Relaxed structures from a DFT study of these cases:
- I in place of one Sc atom 0.2 Å below the Al/Sc-terminated Al3Sc(111) surface
- I in place of one Sc atom 2.6 Å below the Al/Sc-terminated Al3Sc(111) surface
- I in place of one Sc atom 4.9 Å below the Al/Sc-terminated Al3Sc(111) surface

They can include metastable forms, forms that only their symmetry keeps from distorting, and reference structures, such as a clean host or a free molecule. Many lattices were held, and may come from another functional. Learned potentials proposed many of the starting structures, and made any amorphous part.

A slab (54 Al, 1 I and 17 Sc atoms), relaxed in rev-vdW-DF2 with the first 24 atoms held:
72
Lattice="10.0212 0 0 -5.0106 8.6786 0 0 0 25.3" pbc="T T F"
Sc 3.34 0 5.5
Al 8.351 0 5.5
Al 0.835 1.446 5.5
Al 5.846 1.446 5.5
Sc -1.67 2.893 5.5
Al 3.34 2.893 5.5
Al 0.835 4.339 5.5
Al 5.846 4.339 5.5
Al -1.67 5.786 5.5
Sc 3.34 5.786 5.5
Al -4.176 7.232 5.5
Al 0.835 7.232 5.5
Al 1.67 0 7.862
Sc 6.681 0 7.862
Al -0.835 1.446 7.862
Al 4.176 1.446 7.862
Sc 1.67 2.893 7.862
Al 6.681 2.893 7.862
Al -0.835 4.339 7.862
Al 4.175 4.339 7.862
Sc -3.34 5.786 7.862
Al 1.67 5.786 7.862
Al -0.835 7.232 7.862
Al 4.175 7.232 7.862
Sc 0.001 0.002 10.238
Al 5.016 0.004 10.238
Al 7.516 1.449 10.238
Al 2.507 1.453 10.238
Al 0.004 2.893 10.239
Al -2.506 4.343 10.24
Al 2.508 4.341 10.238
Sc 0.002 5.787 10.238
Al 5.014 5.787 10.24
Al -2.505 7.232 10.239
Al 2.504 7.236 10.239
Sc 5.014 2.897 10.254
Sc 3.349 0.014 12.621
Al 8.354 0.008 12.596
Al 0.842 1.448 12.593
Al 5.851 1.454 12.62
Sc -1.671 2.895 12.624
Al 3.345 2.901 12.62
Al 0.841 4.345 12.596
Al 5.855 4.356 12.617
Al -1.661 5.784 12.6
Sc 3.342 5.786 12.624
Al 0.834 7.239 12.593
Al 5.841 7.239 12.6
Sc 6.688 0.012 14.941
Sc 1.676 2.905 14.941
Sc -3.321 5.819 14.938
Al 1.678 0.002 14.956
Al -0.823 1.465 14.981
Al -0.845 4.316 14.998
Al 1.68 5.806 14.981
Al -0.837 7.241 14.957
Al 4.16 7.212 14.997
Al 4.186 1.466 15.126
Al 6.642 2.902 15.129
Al 4.201 4.311 15.129
Sc -0.001 0.004 17.281
Al 2.431 1.394 17.342
Al 7.634 1.512 17.342
Al 2.502 4.474 17.342
Sc 0.004 5.787 17.282
Al -0.008 8.588 17.342
Al -2.431 4.329 17.358
Al 4.964 5.845 17.358
Al 0.04 2.899 17.519
Al -2.488 7.262 17.47
Al 2.49 7.271 17.52
I 4.51 2.027 19.151

A slab (54 Al, 1 I and 17 Sc atoms), relaxed in rev-vdW-DF2 with the first 24 atoms held:
72
Lattice="10.0212 0 0 -5.0106 8.6786 0 0 0 25.3" pbc="T T F"
Sc 3.34 0 5.5
Al 8.351 0 5.5
Al 0.835 1.446 5.5
Al 5.846 1.446 5.5
Sc -1.67 2.893 5.5
Al 3.34 2.893 5.5
Al 0.835 4.339 5.5
Al 5.846 4.339 5.5
Al -1.67 5.786 5.5
Sc 3.34 5.786 5.5
Al -4.176 7.232 5.5
Al 0.835 7.232 5.5
Al 1.67 0 7.862
Sc 6.681 0 7.862
Al -0.835 1.446 7.862
Al 4.176 1.446 7.862
Sc 1.67 2.893 7.862
Al 6.681 2.893 7.862
Al -0.835 4.339 7.862
Al 4.175 4.339 7.862
Sc -3.34 5.786 7.862
Al 1.67 5.786 7.862
Al -0.835 7.232 7.862
Al 4.175 7.232 7.862
Sc 0.004 0.005 10.237
Al 5.021 0.005 10.238
Al 2.505 1.458 10.237
Al 7.518 1.452 10.234
Al 0.006 2.896 10.242
Al -2.506 4.345 10.24
Al 2.509 4.343 10.234
Sc 0.003 5.791 10.237
Al 5.016 5.788 10.24
Al -2.504 7.235 10.228
Al 2.505 7.239 10.242
Sc 5.01 2.892 10.256
Sc 3.343 0.004 12.609
Al 8.35 0.007 12.594
Al 0.831 1.439 12.608
Al 5.852 1.435 12.617
Al 3.328 2.893 12.617
Sc 8.337 2.905 12.627
Al 0.842 4.342 12.594
Al 5.84 4.328 12.634
Al -1.674 5.786 12.587
Sc 3.358 5.779 12.627
Al -4.173 7.229 12.587
Al 0.831 7.224 12.609
Al -0.825 4.361 14.948
Sc -3.326 5.811 14.934
Al 4.189 7.251 14.947
Al 1.711 0.008 14.989
Al -0.846 1.468 14.976
Sc 1.655 2.894 14.952
Al 1.695 5.786 14.977
Al -0.848 7.271 14.989
Sc 1.68 8.667 14.952
Al 4.197 1.483 15.093
Al 6.654 2.899 15.152
Al 4.195 4.319 15.153
Sc 0.009 0.007 17.266
Al 2.5 1.371 17.348
Al 7.619 1.433 17.335
Al 2.441 4.42 17.335
Sc 0.003 5.797 17.267
Al -0.061 8.637 17.348
Al -2.398 4.33 17.37
Al 4.95 5.874 17.369
Al -0.01 2.907 17.499
Al -2.505 7.232 17.482
Al 2.524 7.23 17.499
I 5.611 3.934 19.277

A slab (54 Al, 1 I and 17 Sc atoms), relaxed in rev-vdW-DF2 with the first 24 atoms held:
72
Lattice="10.0212 0 0 -5.0106 8.6786 0 0 0 25.3" pbc="T T F"
Sc 3.34 0 5.5
Al 8.351 0 5.5
Al 0.835 1.446 5.5
Al 5.846 1.446 5.5
Sc -1.67 2.893 5.5
Al 3.34 2.893 5.5
Al 0.835 4.339 5.5
Al 5.846 4.339 5.5
Al -1.67 5.786 5.5
Sc 3.34 5.786 5.5
Al -4.176 7.232 5.5
Al 0.835 7.232 5.5
Al 1.67 0 7.862
Sc 6.681 0 7.862
Al -0.835 1.446 7.862
Al 4.176 1.446 7.862
Sc 1.67 2.893 7.862
Al 6.681 2.893 7.862
Al -0.835 4.339 7.862
Al 4.175 4.339 7.862
Sc -3.34 5.786 7.862
Al 1.67 5.786 7.862
Al -0.835 7.232 7.862
Al 4.175 7.232 7.862
Sc 0 0.003 10.233
Al 2.503 1.446 10.235
Al 7.513 1.45 10.232
Al 0.006 2.895 10.236
Sc 5.01 2.892 10.233
Al -2.51 4.347 10.248
Al 2.51 4.338 10.232
Sc 0.002 5.787 10.233
Al 5.02 5.786 10.247
Al -2.505 7.232 10.245
Al 2.504 7.239 10.237
Al 0.001 8.677 10.236
Sc 3.346 0.011 12.605
Al 0.836 1.436 12.61
Al 5.853 1.442 12.595
Sc -1.666 2.891 12.603
Al 3.334 2.897 12.595
Al 0.832 4.335 12.599
Sc 3.336 5.788 12.602
Al 0.825 7.228 12.612
Al 3.338 8.674 12.6
Al 5.862 4.368 12.665
Al -1.714 5.786 12.658
Al -4.153 7.194 12.659
Sc 6.681 0.001 14.939
Sc 1.67 2.892 14.938
Al 6.691 2.859 14.919
Al -0.815 4.337 14.939
Al 4.141 4.331 14.921
Al 4.165 7.245 14.941
Al 4.166 1.429 15.008
Al 9.174 1.465 15.01
Al 1.693 5.784 15.011
Al -0.842 7.243 14.97
Al -3.328 8.676 14.97
I 6.62 5.673 16.28
Sc 5.051 2.964 17.309
Sc -0.077 5.781 17.325
Sc 5.044 8.609 17.326
Al 5.024 0.021 17.436
Al 7.524 1.434 17.444
Al 2.516 1.468 17.435
Al 0.007 2.865 17.422
Al 2.488 4.337 17.445
Al 2.476 7.225 17.422
Al -2.334 7.532 18.314
Al -2.307 4.015 18.409
Al 4.626 5.795 18.402

A slab (54 Al, 1 I and 17 Sc atoms), relaxed in rev-vdW-DF2 with the first 24 atoms held:
72
Lattice="10.0212 0 0 -5.0106 8.6786 0 0 0 25.3" pbc="T T F"
Sc 3.34 0 5.5
Al 8.351 0 5.5
Al 0.835 1.446 5.5
Al 5.846 1.446 5.5
Sc -1.67 2.893 5.5
Al 3.34 2.893 5.5
Al 0.835 4.339 5.5
Al 5.846 4.339 5.5
Al -1.67 5.786 5.5
Sc 3.34 5.786 5.5
Al -4.176 7.232 5.5
Al 0.835 7.232 5.5
Al 1.67 0 7.862
Sc 6.681 0 7.862
Al -0.835 1.446 7.862
Al 4.176 1.446 7.862
Sc 1.67 2.893 7.862
Al 6.681 2.893 7.862
Al -0.835 4.339 7.862
Al 4.175 4.339 7.862
Sc -3.34 5.786 7.862
Al 1.67 5.786 7.862
Al -0.835 7.232 7.862
Al 4.175 7.232 7.862
Sc 0 0.005 10.236
Al 5.01 0.001 10.236
Al 2.503 1.449 10.237
Al 7.512 1.449 10.232
Al -0.001 2.897 10.235
Sc 5.01 2.893 10.238
Al -2.509 4.345 10.246
Al 2.506 4.335 10.236
Sc -0.003 5.792 10.23
Al -2.507 7.234 10.249
Al 2.506 7.24 10.238
Al 5.019 5.787 10.252
Sc 3.349 0.021 12.614
Al 0.837 1.43 12.605
Al 5.843 1.473 12.604
Al 3.366 2.907 12.619
Sc 8.356 2.882 12.611
Al 0.822 4.345 12.594
Sc 3.324 5.791 12.606
Al 0.82 7.229 12.598
Al 3.364 8.673 12.62
Al 5.861 4.379 12.658
Al -1.719 5.786 12.665
Al -4.153 7.195 12.654
Sc 6.674 0.037 14.897
Sc 1.671 2.863 14.905
Al 4.162 1.424 15.038
Al 9.171 1.468 15.036
Al 6.688 3.023 15.031
Al -0.858 4.366 14.977
Al 4.229 4.395 14.99
Al 1.677 5.787 14.95
Al -0.858 7.213 14.972
Al 4.244 7.17 15.007
Al -3.34 8.552 15.029
Al 2.429 4.214 17.31
Al -2.378 4.355 17.316
Sc 0.109 5.786 17.328
Al -2.357 7.231 17.322
Al 2.436 7.36 17.266
Al 5.029 0.061 17.436
Al -0.008 2.822 17.44
Sc 5.018 2.991 17.385
Sc 5.013 8.566 17.393
Al 2.522 1.416 17.469
Al 7.543 1.469 17.5
I 5.028 5.772 19.119
Al 2.115 5.842 19.475

A slab (54 Al, 1 I and 17 Sc atoms), relaxed in rev-vdW-DF2 with the first 24 atoms held:
72
Lattice="10.0212 0 0 -5.0106 8.6786 0 0 0 25.3" pbc="T T F"
Sc 3.34 0 5.5
Al 8.351 0 5.5
Al 0.835 1.446 5.5
Al 5.846 1.446 5.5
Sc -1.67 2.893 5.5
Al 3.34 2.893 5.5
Al 0.835 4.339 5.5
Al 5.846 4.339 5.5
Al -1.67 5.786 5.5
Sc 3.34 5.786 5.5
Al -4.176 7.232 5.5
Al 0.835 7.232 5.5
Al 1.67 0 7.862
Sc 6.681 0 7.862
Al -0.835 1.446 7.862
Al 4.176 1.446 7.862
Sc 1.67 2.893 7.862
Al 6.681 2.893 7.862
Al -0.835 4.339 7.862
Al 4.175 4.339 7.862
Sc -3.34 5.786 7.862
Al 1.67 5.786 7.862
Al -0.835 7.232 7.862
Al 4.175 7.232 7.862
Al 5.003 0 10.203
Al 7.532 1.457 10.211
Sc 4.996 2.929 10.217
Sc -0.019 5.757 10.222
Al 2.513 7.234 10.225
Sc 10.012 0.002 10.263
Al 2.519 1.425 10.296
Al 0.008 2.878 10.266
Al 7.505 4.337 10.262
Al 2.498 4.355 10.257
Al 5.019 5.804 10.271
Al -2.493 7.255 10.298
Al 5.969 1.562 12.465
Al 0.936 7.108 12.484
Al 3.259 2.942 12.612
Al 0.782 4.348 12.647
Al -1.754 5.737 12.636
Al 3.319 8.676 12.645
Al 0.848 1.417 12.657
Sc 8.355 2.881 12.682
Al 5.792 4.319 12.659
Sc 3.334 5.798 12.686
Al -4.156 7.248 12.662
I 3.857 0.026 13.211
Sc 1.518 8.663 14.939
Sc 1.533 2.926 15.003
Sc 6.549 5.732 15.01
Al 9.059 1.448 15.126
Al 6.596 2.872 15.079
Al -0.94 4.301 15.113
Al 4.068 4.348 15.095
Al 1.59 5.783 15.089
Al 4.05 7.207 15.137
Al -3.519 8.67 15.137
Al 3.947 1.57 15.413
Al -1.036 7.075 15.38
Sc 4.974 2.93 17.476
Sc -0.037 5.731 17.484
Sc 4.894 8.673 17.461
Al 7.434 1.436 17.608
Al -0.103 2.853 17.592
Al 2.471 4.348 17.635
Al 7.476 4.312 17.59
Al 4.903 5.81 17.588
Al 2.424 7.231 17.572
Al -0.089 8.67 17.63
Al 2.388 1.454 17.688
Al -2.616 7.219 17.677
